Relaxed structures from a DFT study of In on Sn's site in free-standing monolayer 1T-SnS2

They can include metastable forms and reference structures, such as a clean host or a free molecule. Learned potentials proposed many of the starting structures, and made any amorphous part.

A slab (InS72Sn35, charge +1), relaxed in HSE06:
108
Lattice="21.9573 0 0 -10.9787 19.0156 0 0 0 19" pbc="T T F"
S 5.658 1.147 7.558
S 12.797 13.586 7.604
S 9.213 1.063 7.726
S 3.679 4.246 7.697
S 7.365 4.249 7.7
S -0.018 4.251 7.73
S -1.85 7.411 7.736
S 1.817 7.42 7.687
S 5.504 7.397 7.688
S 9.172 7.375 7.716
S 12.833 7.361 7.745
S 7.317 10.543 7.697
S 10.974 10.514 7.708
S 14.648 10.525 7.715
S -3.682 10.582 7.735
S -0.027 10.591 7.713
S 3.642 10.578 7.691
S 5.464 13.742 7.732
S 9.13 13.708 7.737
S -5.524 13.752 7.724
S -1.859 13.758 7.736
S 1.808 13.756 7.738
S -3.677 16.922 7.723
S 1.884 1.061 7.759
S 12.851 1.051 7.801
S 11.024 4.213 7.753
S 14.679 4.198 7.812
S 18.312 4.2 7.836
S 16.476 7.373 7.764
S -7.416 16.949 7.761
S 0 16.917 7.765
S 3.67 16.914 7.809
S 16.499 1.043 7.877
S 20.095 1.021 7.945
S 7.326 16.914 7.883
S 10.957 16.905 7.915
Sn 3.891 0.174 8.892
Sn 12.732 15.59 8.979
Sn 7.393 0.021 9.147
Sn 5.538 3.249 9.141
Sn 3.666 6.391 9.133
Sn 1.818 9.527 9.143
Sn 5.472 9.506 9.137
Sn 14.639 12.62 9.15
Sn 11.009 0.003 9.223
In 0.076 0.173 9.245
Sn 9.187 3.182 9.181
Sn 12.836 3.163 9.248
Sn 1.847 3.274 9.181
Sn 10.997 6.324 9.197
Sn 14.656 6.323 9.231
Sn -3.652 6.353 9.228
Sn 0.002 6.374 9.164
Sn 7.337 6.352 9.163
Sn -1.837 9.526 9.177
Sn 9.138 9.468 9.168
Sn 12.815 9.466 9.176
Sn 16.472 9.495 9.193
Sn 7.271 12.623 9.161
Sn 10.927 12.575 9.172
Sn -3.671 12.688 9.184
Sn -0.014 12.686 9.18
Sn 3.639 12.67 9.168
Sn 1.822 15.842 9.22
Sn -5.511 15.86 9.161
Sn -1.836 15.851 9.193
Sn -1.802 3.218 9.305
Sn 16.49 3.169 9.314
Sn 9.111 15.729 9.264
Sn 5.472 15.811 9.254
Sn 3.666 19.006 9.289
Sn 18.27 0.012 9.369
S 3.711 2.084 10.546
S -5.572 18.029 10.537
S 7.318 2.119 10.59
S 5.498 5.303 10.606
S 9.151 5.28 10.632
S 1.888 5.371 10.612
S 7.306 8.441 10.61
S 10.98 8.44 10.631
S 0.006 8.481 10.614
S 3.662 8.473 10.595
S -5.513 11.65 10.633
S -1.848 11.642 10.633
S 1.815 11.62 10.618
S 5.461 11.577 10.612
S 9.12 11.561 10.625
S 12.81 11.598 10.602
S 11.031 14.67 10.624
S -3.711 14.82 10.63
S -7.421 14.853 10.561
S -1.855 17.964 10.647
S 10.974 2.112 10.67
S 14.64 2.107 10.736
S 0.107 2.366 10.708
S 12.813 5.284 10.677
S 16.482 5.306 10.712
S -1.812 5.365 10.681
S -3.661 8.49 10.654
S 14.642 8.456 10.651
S 7.258 14.642 10.678
S -0.03 14.789 10.651
S 3.631 14.755 10.668
S 1.811 17.942 10.701
S 18.33 2.134 10.792
S 5.467 17.908 10.763
S 8.878 17.558 11.042
S 10.804 18.078 11.442

A slab (InS72Sn35, net moment 1 μB), relaxed in HSE06:
108
Lattice="21.9573 0 0 -10.9787 19.0156 0 0 0 19" pbc="T T F"
S 1.862 1.084 7.998
S 5.521 1.067 8
S 9.167 1.059 8.035
S -0.019 4.234 8.036
S 3.675 4.249 8.015
S 7.333 4.234 8.031
S 1.829 7.402 8.038
S 5.496 7.406 8.04
S 9.156 7.4 8.048
S -3.662 10.561 8.049
S -0.002 10.565 8.047
S 14.639 10.558 8.045
S -5.491 13.726 8.033
S -1.829 13.732 8.042
S 12.803 13.718 8.036
S -7.321 16.89 8.003
S -3.653 16.902 8.024
S 0.005 16.902 8.049
S 10.96 16.853 8.049
S 16.486 1.047 8.097
S 12.822 1.054 8.062
S 20.064 1.08 8.069
S 10.991 4.226 8.05
S 14.651 4.217 8.069
S 18.296 4.218 8.072
S -1.835 7.395 8.053
S 12.815 7.393 8.054
S 16.471 7.389 8.056
S 3.658 10.568 8.051
S 7.319 10.57 8.056
S 10.977 10.567 8.055
S 1.829 13.734 8.055
S 5.484 13.736 8.068
S 9.141 13.742 8.075
S 3.66 16.901 8.074
S 7.305 16.904 8.093
Sn 3.658 0.02 9.412
Sn 1.839 3.16 9.443
In 0 0 9.503
Sn 7.321 0.007 9.469
Sn 10.978 0 9.499
Sn -1.824 3.176 9.531
Sn 5.493 3.175 9.467
Sn 9.152 3.172 9.489
Sn 12.812 3.168 9.511
Sn 16.474 3.162 9.538
Sn -3.658 6.341 9.512
Sn 0.007 6.336 9.489
Sn 3.665 6.34 9.481
Sn 7.322 6.341 9.49
Sn 10.98 6.339 9.5
Sn 14.64 6.335 9.51
Sn -5.489 9.508 9.5
Sn -1.828 9.508 9.498
Sn 1.83 9.507 9.496
Sn 5.489 9.508 9.5
Sn 9.148 9.509 9.503
Sn 12.806 9.508 9.502
Sn -3.661 12.68 9.49
Sn -0.002 12.677 9.499
Sn 3.657 12.674 9.509
Sn 7.314 12.676 9.517
Sn 10.972 12.68 9.511
Sn 14.636 12.675 9.488
Sn -1.833 15.848 9.488
Sn 1.826 15.843 9.509
Sn 5.486 15.84 9.532
Sn 12.802 15.841 9.468
Sn -5.495 15.854 9.462
Sn 3.657 19.009 9.529
Sn 9.141 15.855 9.551
Sn 7.32 18.995 9.587
S 3.673 2.113 10.904
S 7.318 2.114 10.925
S 10.974 2.113 10.949
S 1.838 5.272 10.922
S 5.494 5.28 10.931
S 9.15 5.282 10.944
S 0.002 8.449 10.945
S 3.659 8.445 10.943
S 7.32 8.447 10.949
S -5.492 11.627 10.945
S -1.836 11.623 10.946
S 12.814 11.621 10.947
S -7.318 14.798 10.927
S -3.672 14.799 10.93
S -0.012 14.79 10.949
S -9.083 17.936 10.933
S -5.506 17.969 10.902
S -1.844 17.962 10.937
S 14.631 2.112 10.975
S 18.299 2.126 10.996
S 0.019 2.165 10.952
S -1.825 5.298 10.963
S 12.808 5.284 10.958
S 16.469 5.29 10.967
S -3.66 8.458 10.956
S 10.981 8.45 10.952
S 14.64 8.455 10.952
S 1.823 11.616 10.952
S 5.483 11.61 10.959
S 9.15 11.613 10.962
S 3.646 14.782 10.967
S 7.306 14.767 10.982
S 10.998 14.782 10.962
S 5.457 17.949 10.998
S 9.114 17.93 11.002
S 1.812 17.957 10.964

A slab (InS72Sn35, net moment 1 μB), relaxed in HSE06:
108
Lattice="21.9573 0 0 -10.9787 19.0156 0 0 0 19" pbc="T T F"
S 1.848 1.088 8.031
S 5.502 1.068 8.012
S 9.159 1.06 8.025
S 12.823 1.055 8.046
S 3.659 4.241 8.039
S 7.322 4.231 8.032
S 10.987 4.225 8.037
S 1.826 7.4 8.044
S 5.489 7.401 8.04
S 9.15 7.396 8.036
S 12.813 7.39 8.038
S 16.475 7.385 8.044
S -3.66 10.561 8.032
S -0.001 10.565 8.038
S 3.657 10.566 8.042
S 7.315 10.565 8.043
S 10.975 10.563 8.036
S 14.639 10.556 8.026
S -5.491 13.729 8.013
S -1.829 13.733 8.025
S 1.829 13.735 8.04
S 5.484 13.735 8.05
S 12.802 13.72 8.017
S -7.322 16.903 8
S -3.656 16.906 8.012
S 0.004 16.905 8.033
S 10.957 16.87 8.039
S 16.492 1.051 8.084
S 20.064 1.09 8.075
S -0.02 4.234 8.064
S 14.653 4.217 8.056
S 18.31 4.209 8.078
S -1.832 7.394 8.052
S 9.136 13.733 8.05
S 3.661 16.905 8.057
S 7.302 16.914 8.075
Sn 3.655 0.013 9.443
Sn -5.498 15.852 9.449
Sn 7.318 0.005 9.465
Sn 10.976 0 9.485
Sn 1.828 3.164 9.491
Sn 5.486 3.175 9.48
Sn 9.148 3.172 9.482
Sn 12.811 3.169 9.495
Sn 16.475 3.165 9.529
Sn -3.657 6.347 9.511
Sn 0.006 6.342 9.502
Sn 3.661 6.341 9.492
Sn 7.319 6.341 9.486
Sn 10.979 6.339 9.486
Sn 14.639 6.337 9.495
Sn -5.491 9.511 9.484
Sn -1.829 9.512 9.489
Sn 1.83 9.51 9.492
Sn 5.489 9.508 9.492
Sn 9.147 9.508 9.488
Sn 12.805 9.508 9.483
Sn -3.663 12.681 9.471
Sn -0.003 12.679 9.484
Sn 3.657 12.675 9.495
Sn 7.316 12.675 9.499
Sn 10.971 12.679 9.487
Sn 14.634 12.676 9.467
Sn -1.835 15.848 9.471
Sn 1.826 15.844 9.492
Sn 5.488 15.839 9.511
Sn 12.797 15.845 9.451
Sn 9.148 15.852 9.511
Sn 3.655 19.008 9.515
Sn -1.818 3.185 9.57
In -10.956 19.002 9.554
Sn 7.313 18.995 9.582
S 3.674 2.11 10.931
S 7.321 2.111 10.924
S 10.976 2.111 10.935
S 1.838 5.289 10.945
S 5.496 5.283 10.938
S 9.152 5.281 10.935
S 12.808 5.283 10.942
S 7.322 8.449 10.94
S 10.981 8.45 10.936
S -3.665 8.467 10.946
S -0.002 8.461 10.945
S 3.66 8.454 10.942
S 14.639 8.455 10.935
S -5.494 11.629 10.925
S -1.838 11.629 10.931
S 1.823 11.623 10.94
S 5.485 11.616 10.946
S 9.151 11.614 10.943
S 12.812 11.62 10.927
S -7.321 14.794 10.908
S -3.672 14.797 10.914
S -0.012 14.792 10.932
S 3.648 14.785 10.95
S 10.991 14.78 10.94
S -9.075 17.919 10.949
S -5.495 17.961 10.905
S -1.84 17.96 10.924
S 1.812 17.957 10.948
S 14.63 2.111 10.959
S 18.29 2.12 11
S 0.007 2.167 10.98
S -1.834 5.316 10.978
S 16.466 5.291 10.958
S 7.313 14.774 10.956
S 5.454 17.947 10.986
S 9.107 17.926 10.991

A slab (InS72Sn35, charge -1), relaxed in r2SCAN+rVV10:
108
Lattice="21.931 0 0 -10.9655 18.9928 0 0 0 19" pbc="T T F"
S 1.883 1.09 8.025
S 9.139 1.063 8.049
S 12.786 1.063 8.04
S 16.435 1.062 8.038
S 20.053 1.09 8.015
S 0.002 4.236 8.03
S -1.829 7.39 8.038
S 1.83 7.389 8.039
S -3.657 10.546 8.033
S -0.001 10.548 8.023
S 3.656 10.545 8.025
S 7.312 10.54 8.039
S 14.621 10.542 8.049
S -5.479 13.711 8.025
S -1.828 13.715 8.015
S 1.824 13.714 8.008
S 5.48 13.709 8.009
S 9.136 13.702 8.034
S 12.801 13.703 8.042
S 10.969 16.822 8.011
S -7.3 16.879 8.02
S -3.651 16.885 8.024
S -0.003 16.888 8.017
S 3.648 16.885 8.008
S 7.302 16.878 8.002
S 5.495 1.06 8.056
S 3.664 4.232 8.062
S 7.311 4.221 8.069
S 10.963 4.223 8.066
S 14.617 4.225 8.06
S 18.268 4.235 8.052
S 5.487 7.383 8.055
S 9.139 7.381 8.064
S 12.792 7.383 8.065
S 16.443 7.386 8.055
S 10.967 10.544 8.054
In 0 0 9.495
Sn 3.625 0 9.506
Sn 7.303 0 9.507
Sn 10.965 0 9.5
Sn 14.628 0 9.491
Sn 18.305 0 9.488
Sn -1.813 3.139 9.504
Sn 1.812 3.139 9.512
Sn 5.471 3.159 9.531
Sn 9.134 3.163 9.53
Sn 12.796 3.163 9.523
Sn 16.459 3.159 9.516
Sn -3.651 6.325 9.514
Sn 0 6.317 9.503
Sn 3.651 6.325 9.518
Sn 7.307 6.328 9.531
Sn 10.965 6.33 9.533
Sn 14.624 6.328 9.528
Sn -5.482 9.496 9.511
Sn -1.827 9.492 9.496
Sn 1.827 9.493 9.494
Sn 5.483 9.496 9.505
Sn 9.138 9.5 9.519
Sn 12.793 9.5 9.523
Sn -7.313 12.667 9.502
Sn -3.658 12.664 9.487
Sn 0 12.662 9.477
Sn 3.658 12.664 9.474
Sn 7.314 12.668 9.488
Sn 10.966 12.674 9.509
Sn -5.495 15.834 9.486
Sn -1.831 15.829 9.48
Sn 1.831 15.829 9.471
Sn 5.494 15.834 9.467
Sn -9.153 15.852 9.496
Sn 9.153 15.853 9.486
S 1.828 11.614 10.945
S -3.652 14.772 10.947
S 0.003 14.773 10.939
S 3.655 14.774 10.933
S 7.302 14.763 10.939
S 5.471 17.933 10.94
S 3.663 2.113 10.994
S 7.316 2.107 10.99
S 10.967 2.103 10.983
S 14.616 2.105 10.977
S 18.265 2.111 10.978
S -0.003 2.166 10.984
S -1.833 5.284 10.967
S 1.832 5.286 10.972
S 5.486 5.281 10.995
S 9.139 5.276 10.998
S 12.792 5.274 10.994
S 16.445 5.277 10.987
S -3.653 8.448 10.972
S 0.001 8.446 10.962
S 7.308 8.447 10.984
S 10.964 8.442 10.991
S 14.622 8.443 10.987
S 3.655 8.451 10.97
S -5.477 11.608 10.964
S -1.824 11.612 10.95
S 5.478 11.611 10.953
S 9.134 11.605 10.972
S 12.794 11.604 10.978
S -7.304 14.763 10.954
S 10.963 14.761 10.972
S -9.089 17.905 10.979
S -5.471 17.933 10.96
S -1.822 17.93 10.959
S 1.826 17.931 10.95
S 9.083 17.905 10.968

A slab (InS72Sn35, charge -1), relaxed in HSE06:
108
Lattice="21.9573 0 0 -10.9787 19.0156 0 0 0 19" pbc="T T F"
S 1.89 1.092 8.038
S 20.072 1.093 8.032
S 0.002 4.241 8.04
S -1.832 7.4 8.046
S 1.833 7.399 8.047
S -3.662 10.562 8.045
S -0.001 10.563 8.035
S 3.661 10.559 8.038
S -5.485 13.728 8.041
S -1.83 13.733 8.033
S 1.826 13.731 8.025
S 5.485 13.726 8.026
S 10.981 16.837 8.029
S -7.306 16.898 8.035
S -3.653 16.904 8.042
S -0.003 16.907 8.036
S 3.651 16.904 8.026
S 7.309 16.898 8.02
S 5.504 1.061 8.069
S 9.151 1.063 8.062
S 12.801 1.064 8.054
S 16.454 1.062 8.053
S 3.67 4.237 8.072
S 7.321 4.228 8.081
S 10.976 4.229 8.078
S 14.634 4.23 8.071
S 18.29 4.239 8.063
S 5.496 7.393 8.066
S 9.15 7.392 8.079
S 12.806 7.393 8.078
S 16.462 7.397 8.064
S 7.321 10.554 8.055
S 10.979 10.558 8.069
S 14.637 10.557 8.062
S 9.146 13.718 8.051
S 12.816 13.719 8.059
In 0 0 9.497
Sn 3.632 0 9.504
Sn 7.313 0 9.506
Sn 10.979 0 9.499
Sn 14.644 0 9.49
Sn 18.325 0 9.491
Sn -1.816 3.145 9.502
Sn 1.816 3.145 9.507
Sn 5.478 3.163 9.528
Sn 9.146 3.168 9.526
Sn 12.812 3.168 9.519
Sn 16.479 3.163 9.513
Sn -3.656 6.333 9.506
Sn 0 6.326 9.495
Sn 3.656 6.333 9.51
Sn 7.316 6.337 9.529
Sn 10.979 6.339 9.53
Sn 14.641 6.337 9.523
Sn -5.489 9.508 9.508
Sn -1.829 9.504 9.49
Sn 1.829 9.504 9.488
Sn 5.489 9.508 9.502
Sn 9.149 9.512 9.52
Sn 12.808 9.512 9.522
Sn -7.322 12.683 9.502
Sn -3.662 12.679 9.488
Sn 0 12.677 9.477
Sn 3.662 12.679 9.475
Sn 7.322 12.682 9.489
Sn 10.979 12.69 9.51
Sn -1.833 15.848 9.485
Sn 1.833 15.848 9.474
Sn -9.163 15.87 9.497
Sn -5.5 15.853 9.488
Sn 5.5 15.853 9.47
Sn 9.162 15.87 9.488
S -1.836 5.294 10.946
S 1.834 5.295 10.949
S 0.001 8.456 10.939
S 3.658 8.46 10.949
S -5.484 11.621 10.948
S -1.826 11.623 10.933
S 1.83 11.625 10.928
S 5.484 11.623 10.937
S -7.312 14.779 10.94
S -3.656 14.789 10.935
S 0.003 14.789 10.927
S 3.659 14.79 10.92
S 7.309 14.78 10.926
S -5.475 17.956 10.944
S -1.823 17.954 10.945
S 1.828 17.953 10.936
S 5.475 17.955 10.927
S 3.669 2.117 10.975
S 7.327 2.111 10.972
S 10.981 2.107 10.965
S 14.633 2.109 10.959
S 18.285 2.116 10.963
S -0.002 2.177 10.967
S 5.492 5.288 10.974
S 9.151 5.283 10.98
S 12.808 5.281 10.975
S 16.465 5.285 10.966
S -3.658 8.457 10.95
S 7.316 8.456 10.967
S 10.978 8.452 10.975
S 14.64 8.453 10.968
S 9.144 11.619 10.958
S 12.81 11.617 10.963
S 10.976 14.778 10.959
S -9.093 17.925 10.964
S 9.089 17.924 10.956

A slab (InS72Sn35, charge -2, net moment 1 μB), relaxed in r2SCAN+rVV10:
108
Lattice="21.931 0 0 -10.9655 18.9928 0 0 0 19" pbc="T T F"
S 9.138 1.049 8.05
S 16.432 1.049 8.03
S 1.886 1.082 8.016
S 12.785 1.06 8.038
S 20.051 1.088 8.003
S -0.002 4.237 8.018
S 14.606 4.229 8.045
S 18.276 4.239 8.037
S -1.831 7.382 8.026
S 1.832 7.39 8.032
S 16.443 7.39 8.043
S 7.322 10.548 8.041
S -3.668 10.556 8.032
S 0.009 10.559 8.025
S 3.647 10.553 8.028
S 14.629 10.553 8.045
S -5.481 13.703 8.032
S -1.828 13.716 8.027
S 1.823 13.703 8.017
S 5.479 13.709 8.016
S 9.134 13.694 8.037
S 12.802 13.704 8.046
S 10.974 16.822 8.008
S -7.304 16.881 8.023
S -3.643 16.89 8.034
S -0.014 16.892 8.026
S 3.655 16.889 8.012
S 7.296 16.879 8.003
S 5.498 1.057 8.057
S 3.673 4.236 8.054
S 7.302 4.228 8.063
S 10.972 4.23 8.056
S 5.488 7.374 8.05
S 9.138 7.383 8.061
S 12.788 7.373 8.054
S 10.955 10.552 8.051
In 0 0 9.482
Sn 3.627 -0.001 9.506
Sn 7.305 0 9.515
Sn 10.966 0 9.506
Sn 14.626 0 9.49
Sn 18.304 0.001 9.484
Sn -1.815 3.14 9.492
Sn 1.813 3.14 9.503
Sn 5.473 3.159 9.528
Sn 9.135 3.164 9.528
Sn 12.795 3.164 9.516
Sn 16.457 3.16 9.504
Sn -3.652 6.326 9.5
Sn -0.001 6.319 9.492
Sn 3.652 6.326 9.513
Sn 7.308 6.329 9.529
Sn 10.966 6.331 9.527
Sn 14.623 6.329 9.516
Sn -5.483 9.496 9.508
Sn -1.827 9.493 9.495
Sn 1.827 9.493 9.495
Sn 5.483 9.496 9.508
Sn 9.138 9.5 9.521
Sn 12.793 9.499 9.52
Sn -7.313 12.667 9.508
Sn -3.657 12.663 9.497
Sn 0 12.662 9.489
Sn 3.658 12.664 9.485
Sn 7.313 12.667 9.496
Sn 10.966 12.673 9.513
Sn -5.492 15.833 9.498
Sn -1.83 15.828 9.496
Sn 1.83 15.828 9.484
Sn 5.493 15.834 9.474
Sn -9.152 15.852 9.499
Sn 9.153 15.852 9.488
S 3.667 14.768 10.947
S 7.297 14.761 10.946
S 5.473 17.937 10.942
S 3.666 2.111 10.991
S 7.307 2.103 10.994
S 10.979 2.1 10.985
S 14.611 2.102 10.972
S 18.273 2.109 10.97
S -0.009 2.161 10.973
S -1.835 5.282 10.955
S 1.83 5.293 10.965
S 5.484 5.281 10.992
S 9.142 5.289 10.997
S 12.794 5.275 10.987
S 16.448 5.287 10.976
S -3.663 8.437 10.969
S 0.01 8.437 10.961
S 3.643 8.442 10.973
S 7.318 8.44 10.988
S 10.956 8.434 10.991
S 14.634 8.436 10.984
S -5.479 11.605 10.971
S -1.823 11.62 10.962
S 1.828 11.61 10.955
S 5.479 11.621 10.963
S 9.134 11.606 10.978
S 12.796 11.614 10.984
S -7.314 14.758 10.964
S -3.643 14.766 10.964
S -0.007 14.764 10.957
S 10.968 14.761 10.977
S -9.093 17.909 10.977
S -5.472 17.945 10.969
S -1.822 17.934 10.971
S 1.83 17.945 10.96
S 9.087 17.916 10.964

A slab (InS72Sn35, charge +2, net moment 1 μB), relaxed in HSE06:
108
Lattice="21.9573 0 0 -10.9787 19.0156 0 0 0 19" pbc="T T F"
S 1.673 0.161 7.491
S 11.674 17.485 7.496
S 5.457 1.071 7.939
S -7.086 16.761 7.908
S 9.165 1.058 8.032
S 7.299 4.239 8.015
S 9.144 7.401 8.047
S 10.959 10.577 8.028
S 14.644 10.551 8.045
S -5.432 13.679 8.039
S 12.778 13.754 7.955
S -3.585 16.876 8.031
S 12.854 1.054 8.14
S 10.997 4.221 8.064
S 5.465 7.401 8.077
S 12.823 7.384 8.07
S 16.492 7.359 8.146
S -3.638 10.523 8.105
S -0.001 10.548 8.14
S 3.642 10.575 8.123
S 7.305 10.585 8.083
S -1.806 13.718 8.097
S 1.845 13.741 8.139
S 0.048 16.903 8.098
S 3.512 4.221 8.208
S 14.686 4.199 8.175
S -1.816 7.338 8.203
S 1.788 7.366 8.199
S 5.496 13.784 8.203
S 9.082 13.864 8.221
S 3.718 16.918 8.202
S 16.562 1.033 8.322
S 18.364 4.157 8.323
S 0.04 4.107 8.409
S 7.444 16.926 8.415
S 20.293 0.96 8.651
Sn -9.004 15.848 9.313
Sn -7.25 18.888 9.297
Sn 5.476 3.18 9.434
Sn -3.632 19.002 9.445
Sn 10.982 0.004 9.542
Sn 9.141 3.175 9.476
Sn 7.323 6.341 9.499
Sn 10.975 6.34 9.502
Sn 5.484 9.511 9.54
Sn 9.148 9.503 9.506
Sn 12.8 9.511 9.488
Sn -3.637 12.646 9.537
Sn -7.293 12.66 9.461
Sn 10.963 12.683 9.451
Sn -5.383 15.785 9.49
Sn -1.791 15.842 9.531
Sn 12.798 3.177 9.573
Sn 14.626 6.344 9.577
Sn 3.689 6.4 9.589
Sn -1.836 9.513 9.601
Sn 1.824 9.528 9.6
Sn 16.466 9.503 9.552
Sn 7.281 12.621 9.598
Sn 0 12.677 9.574
Sn 3.64 12.672 9.602
Sn 1.822 15.849 9.597
Sn 14.622 0.01 9.668
Sn 16.451 3.179 9.727
Sn 18.281 6.347 9.671
Sn -0.025 6.4 9.721
Sn 5.423 15.838 9.724
Sn 18.269 0.012 9.913
Sn 20.104 3.188 9.912
Sn 1.818 3.433 10.001
Sn 8.914 15.726 10.012
In 21.772 0.107 10.532
S 3.586 1.95 10.838
S -9.042 17.901 10.843
S 7.258 2.097 10.886
S 9.13 5.274 10.941
S 10.974 8.468 10.947
S 12.792 11.68 10.902
S -7.33 14.799 10.879
S 11.083 14.936 10.854
S -5.503 17.968 10.867
S 10.929 2.12 10.976
S 5.492 5.248 10.963
S 12.774 5.3 11.001
S 7.324 8.446 10.963
S 3.684 8.483 11.034
S 14.608 8.488 10.986
S -5.509 11.636 10.971
S -1.839 11.634 11.028
S 1.818 11.627 11.05
S 5.472 11.582 11.038
S 9.178 11.633 10.975
S -3.641 14.782 10.986
S -0.016 14.793 11.025
S -1.854 17.972 10.96
S 14.585 2.123 11.106
S 16.432 5.321 11.109
S -3.679 8.487 11.057
S -0.006 8.514 11.1
S 3.6 14.765 11.1
S 1.787 17.959 11.051
S -1.84 5.371 11.205
S 5.406 17.925 11.205
S 18.243 2.145 11.314
S 1.886 5.49 11.263
S 7.164 14.638 11.271
S 0.05 2.359 11.505
S 8.961 17.796 11.509

A slab (InS72Sn35, charge +1, net moment 2 μB), relaxed in HSE06:
108
Lattice="21.9573 0 0 -10.9787 19.0156 0 0 0 19" pbc="T T F"
S 1.87 1.078 8.04
S 5.491 1.058 8.045
S 9.147 1.054 8.047
S 12.807 1.055 8.043
S 16.466 1.058 8.037
S 20.09 1.079 8.034
S 3.662 4.226 8.044
S 7.316 4.224 8.045
S 10.978 4.224 8.04
S 14.639 4.225 8.041
S 18.296 4.227 8.039
S 5.487 7.395 8.046
S 9.147 7.395 8.041
S 12.809 7.396 8.04
S 16.469 7.397 8.044
S 7.318 10.565 8.044
S 10.979 10.567 8.043
S 14.64 10.566 8.046
S 9.15 13.732 8.039
S 12.809 13.732 8.043
S 7.318 16.902 8.05
S 10.981 16.858 8.037
S 0.001 4.227 8.055
S -1.83 7.395 8.058
S 1.831 7.394 8.058
S -3.659 10.565 8.061
S -0.001 10.565 8.061
S 3.659 10.564 8.058
S -5.49 13.734 8.062
S -1.83 13.734 8.063
S 1.829 13.733 8.06
S 5.49 13.732 8.054
S -7.316 16.902 8.059
S -3.66 16.904 8.062
S -0.001 16.902 8.06
S 3.659 16.904 8.054
In 0.001 0 9.493
Sn 3.681 0.001 9.504
Sn 7.33 0 9.506
Sn 10.979 0 9.503
Sn 14.628 0.001 9.498
Sn 18.277 0.001 9.495
Sn -1.841 3.186 9.497
Sn 1.84 3.188 9.503
Sn 5.496 3.173 9.504
Sn 9.151 3.172 9.495
Sn 12.806 3.172 9.493
Sn 16.461 3.173 9.497
Sn -3.665 6.347 9.5
Sn 0 6.346 9.503
Sn 3.664 6.348 9.504
Sn 7.322 6.34 9.495
Sn 10.979 6.339 9.489
Sn 14.635 6.339 9.493
Sn -5.489 9.508 9.503
Sn -1.829 9.511 9.512
Sn 1.828 9.511 9.51
Sn 5.489 9.508 9.502
Sn 9.15 9.504 9.494
Sn 12.808 9.504 9.494
Sn -7.314 12.668 9.504
Sn -3.656 12.676 9.514
Sn 0 12.677 9.516
Sn 3.656 12.677 9.509
Sn 7.314 12.668 9.499
Sn 10.978 12.669 9.5
Sn -9.139 15.828 9.501
Sn -5.482 15.842 9.508
Sn -1.827 15.843 9.513
Sn 1.828 15.844 9.509
Sn 5.483 15.843 9.498
Sn 9.138 15.829 9.498
S 7.319 2.112 10.949
S 10.979 2.114 10.946
S 14.639 2.112 10.944
S 18.297 2.113 10.943
S 5.488 5.283 10.949
S 9.149 5.283 10.945
S 12.808 5.282 10.943
S 16.469 5.282 10.945
S 7.319 8.452 10.946
S 10.978 8.451 10.944
S 14.637 8.451 10.946
S 9.147 11.622 10.945
S 12.808 11.621 10.947
S 10.978 14.788 10.947
S 3.661 2.114 10.951
S 0 2.155 10.963
S -1.829 5.281 10.96
S 1.828 5.283 10.963
S -3.661 8.449 10.96
S 0 8.448 10.961
S 3.661 8.451 10.96
S -5.492 11.62 10.962
S -1.83 11.619 10.966
S 1.832 11.62 10.964
S 5.491 11.621 10.958
S -7.32 14.791 10.965
S -3.661 14.791 10.965
S 0.001 14.791 10.965
S 3.664 14.792 10.958
S 7.318 14.791 10.958
S -9.112 17.937 10.966
S 9.113 17.939 10.959
S -5.49 17.959 10.966
S -1.829 17.961 10.962
S 1.832 17.961 10.958
S 5.49 17.958 10.956
